Relaxed structures: Pm-3m NbIr3(100) on F-43m BeTe(100)

2 cells of NbIr3(100) on 2 of BeTe(100), with [01-1] along [001]; the film is strained by +2.7% and +2.7% in the plane and −1.7% along its normal. The learned potential PET-MAD placed the film on the substrate, for up to three pairs of terminations. DFT then relaxed up to 6 Å on each side of the interface, with the rest of the substrate held and the rest of the film rigid, and the same atoms of each slab alone.

The interface (14 Be, 18 Ir, 6 Nb and 14 Te atoms), relaxed in r2SCAN+rVV10:
52
Lattice="3.9915 3.9915 0 -3.9915 3.9915 0 0 0 44.8" pbc="T T F"
Te -1.99 3.984 7.289
Be -3.439 3.992 9.047
Be -0.546 3.994 9.053
Te 0 1.996 10.299
Te 0.002 5.991 10.301
Be 1.996 2.022 11.724
Be 1.996 5.963 11.724
Te -1.996 3.992 13.127
Te 1.996 3.992 13.127
Be 0 0 14.538
Be 0 3.991 14.538
Te 0 1.996 15.949
Te 0 5.987 15.949
Be -1.996 1.996 17.36
Be 1.996 1.996 17.36
Te -1.996 3.992 18.772
Te 1.996 3.992 18.772
Be 0 0 20.183
Be 0 3.991 20.183
Te -0.001 1.995 21.575
Te -0.001 5.987 21.57
Be -1.986 5.984 23.004
Be 1.984 5.984 23.003
Te -1.994 3.988 24.344
Te 1.991 3.988 24.345
Te -0.001 1.989 26.364
Be -1.996 3.985 26.812
Be 1.995 3.984 26.812
Ir -0.001 3.998 28.149
Ir -1.988 5.98 28.142
Ir 1.986 5.98 28.142
Ir -0.001 7.963 28.149
Ir -0.001 1.988 29.99
Nb -1.997 3.985 29.962
Nb 1.995 3.985 29.962
Ir -0.001 5.98 29.982
Ir -0.001 3.983 31.917
Ir -1.995 5.98 31.916
Ir 1.994 5.98 31.916
Ir -0.001 7.977 31.917
Ir -0.001 1.988 33.814
Nb -1.997 3.986 33.751
Nb 1.994 3.986 33.751
Ir -0.001 5.979 33.814
Ir 0.001 3.983 35.758
Ir -1.992 5.976 35.758
Ir 1.999 5.976 35.758
Ir 0.001 7.974 35.758
Ir 0.007 1.983 37.563
Nb -1.996 3.986 37.55
Nb 1.996 3.986 37.55
Ir 0.007 5.975 37.563

The slab of F-43m BeTe(100) alone (14 Be and 14 Te atoms), relaxed in r2SCAN+rVV10:
28
Lattice="3.9915 3.9915 0 -3.9915 3.9915 0 0 0 33.6" pbc="T T F"
Te -1.99 3.984 6.739
Be -3.439 3.992 8.497
Be -0.546 3.994 8.504
Te 0 1.996 9.749
Te 0.002 5.991 9.751
Be 1.996 2.022 11.174
Be 1.996 5.963 11.175
Te -1.996 3.992 12.577
Te 1.996 3.992 12.577
Be 0 0 13.988
Be 0 3.991 13.988
Te 0 1.996 15.399
Te 0 5.987 15.399
Be -1.996 1.996 16.811
Be 1.996 1.996 16.811
Te -1.996 3.992 18.222
Te 1.996 3.992 18.222
Be 0 0 19.633
Be 0 3.991 19.633
Te -0.002 1.995 21.048
Te -0.002 5.987 21.027
Be -1.973 5.986 22.438
Be 1.968 5.986 22.439
Te -1.999 3.991 23.87
Te 1.992 3.99 23.87
Be -0.004 0.534 25.138
Be -0.004 3.454 25.137
Te -0.008 1.994 26.881

The strained slab of Pm-3m NbIr3(100) alone (18 Ir and 6 Nb atoms), relaxed in r2SCAN+rVV10:
24
Lattice="3.9915 3.9915 0 -3.9915 3.9915 0 0 0 22.4" pbc="T T F"
Ir 0.002 3.987 6.524
Ir -1.994 5.983 6.524
Ir 1.998 5.983 6.524
Ir 0.002 7.979 6.524
Nb -1.994 3.988 8.198
Nb 1.998 3.987 8.198
Ir 0.002 1.992 8.325
Ir 0.002 5.983 8.325
Ir 0.002 3.987 10.248
Ir -1.993 5.983 10.248
Ir 1.998 5.983 10.248
Ir 0.002 7.978 10.248
Ir 0.002 1.991 12.13
Nb -1.994 3.989 12.068
Nb 1.997 3.989 12.068
Ir 0.002 5.982 12.13
Ir 0.004 3.986 14.074
Ir -1.989 5.979 14.075
Ir 2.002 5.979 14.075
Ir 0.004 7.977 14.074
Ir 0.01 1.986 15.879
Nb -1.993 3.989 15.867
Nb 1.999 3.989 15.867
Ir 0.01 5.978 15.879

The interface (14 Be, 18 Ir, 6 Nb and 14 Te atoms), relaxed in r2SCAN+rVV10:
52
Lattice="3.9915 3.9915 0 -3.9915 3.9915 0 0 0 43.2" pbc="T T F"
Te -1.991 3.789 7.219
Te 1.998 4.192 7.221
Be -1.915 5.987 7.464
Be 0.003 0.01 8.683
Be 0.004 3.984 8.686
Te 0.015 1.995 10.142
Te -0.015 5.99 10.133
Be -1.996 1.996 11.539
Be 1.996 1.996 11.539
Te -1.996 3.992 12.95
Te 1.996 3.992 12.95
Be 0 0 14.361
Be 0 3.991 14.361
Te 0 1.996 15.773
Te 0 5.987 15.773
Be -1.996 1.996 17.184
Be 1.996 1.996 17.184
Te -1.996 3.992 18.595
Te 1.996 3.992 18.595
Be 0.003 0.017 20.004
Be -0.005 3.981 19.988
Te -0.002 2.013 21.432
Te -0.004 5.976 21.377
Be 2.045 2.076 22.811
Be 1.951 5.989 22.813
Te -2.213 4.028 24.154
Te 2.051 4.013 24.265
Be -0.756 2.906 25.659
Ir -0.862 0.927 26.593
Ir -2.898 3.009 26.605
Ir 1.202 3.005 26.612
Ir -0.874 5.015 26.594
Nb -2.83 4.969 28.35
Ir -0.834 2.925 28.416
Nb 1.155 4.966 28.351
Ir -0.81 6.907 28.485
Ir -0.847 0.961 30.366
Ir -2.831 2.955 30.378
Ir 1.148 2.961 30.37
Ir -0.842 4.944 30.378
Nb -2.838 4.955 32.195
Nb 1.154 4.955 32.195
Ir -0.841 2.957 32.258
Ir -0.841 6.949 32.258
Ir -0.84 0.961 34.202
Ir -2.833 2.954 34.202
Ir 1.159 2.954 34.202
Ir -0.84 4.952 34.202
Ir -0.833 2.953 36.007
Nb -2.836 4.955 35.995
Nb 1.155 4.955 35.995
Ir -0.833 6.944 36.007

The interface (14 Be, 18 Ir, 6 Nb and 14 Te atoms), relaxed in r2SCAN+rVV10:
52
Lattice="3.9915 3.9915 0 -3.9915 3.9915 0 0 0 43.2" pbc="T T F"
Te -1.991 3.789 7.168
Te 1.998 4.192 7.17
Be -1.915 5.987 7.413
Be 0.003 0.01 8.633
Be 0.004 3.984 8.635
Te 0.015 1.995 10.091
Te -0.015 5.99 10.082
Be -1.996 1.996 11.489
Be 1.996 1.996 11.489
Te -1.996 3.992 12.9
Te 1.996 3.992 12.9
Be 0 0 14.311
Be 0 3.991 14.311
Te 0 1.996 15.722
Te 0 5.987 15.722
Be -1.996 1.996 17.133
Be 1.996 1.996 17.133
Te -1.996 3.992 18.544
Te 1.996 3.992 18.544
Be -0.006 3.98 19.941
Be 0.003 0.017 19.954
Te -0.013 5.979 21.332
Te -0.002 2.011 21.39
Be 2.039 2.12 22.782
Be 1.937 6.039 22.76
Te -2.086 4.052 24.125
Te 2.188 4.08 24.217
Be -0.288 3.164 25.364
Ir -2.308 3.203 26.634
Ir 1.531 3.211 26.626
Nb -0.37 1.044 26.659
Nb -0.374 5.367 26.691
Ir 1.631 5.223 28.45
Ir -0.38 3.243 28.469
Ir -2.364 5.226 28.46
Ir -0.378 7.214 28.507
Ir -2.364 3.226 30.421
Ir 1.622 3.225 30.418
Nb -0.373 1.262 30.475
Nb -0.372 5.194 30.475
Ir -0.372 3.226 32.296
Ir -2.369 5.223 32.295
Ir 1.622 5.223 32.295
Ir -0.372 7.218 32.296
Ir -2.368 3.224 34.249
Ir 1.623 3.224 34.249
Nb -0.371 1.233 34.319
Nb -0.371 5.224 34.319
Ir -0.371 3.228 36.019
Ir -2.366 5.219 36.018
Ir 1.626 5.219 36.018
Ir -0.371 7.219 36.019

The strained slab of Pm-3m NbIr3(100) alone (18 Ir and 6 Nb atoms), relaxed in r2SCAN+rVV10:
24
Lattice="3.9915 3.9915 0 -3.9915 3.9915 0 0 0 22.4" pbc="T T F"
Nb -0.393 1.25 6.537
Ir -2.387 3.239 6.549
Ir 1.605 3.238 6.549
Nb -0.395 5.242 6.537
Ir -0.392 3.242 8.342
Ir -2.388 5.237 8.343
Ir 1.604 5.237 8.342
Ir -0.392 7.234 8.342
Nb -0.393 1.247 10.339
Ir -2.389 3.242 10.27
Ir 1.603 3.242 10.27
Nb -0.392 5.239 10.339
Ir -0.392 3.242 12.158
Ir -2.389 5.239 12.157
Ir 1.602 5.239 12.157
Ir -0.392 7.234 12.158
Ir -2.388 3.24 14.11
Ir 1.603 3.24 14.11
Nb -0.391 1.249 14.18
Nb -0.391 5.24 14.18
Ir -0.39 3.243 15.88
Ir -2.386 5.234 15.879
Ir 1.606 5.234 15.879
Ir -0.39 7.235 15.88
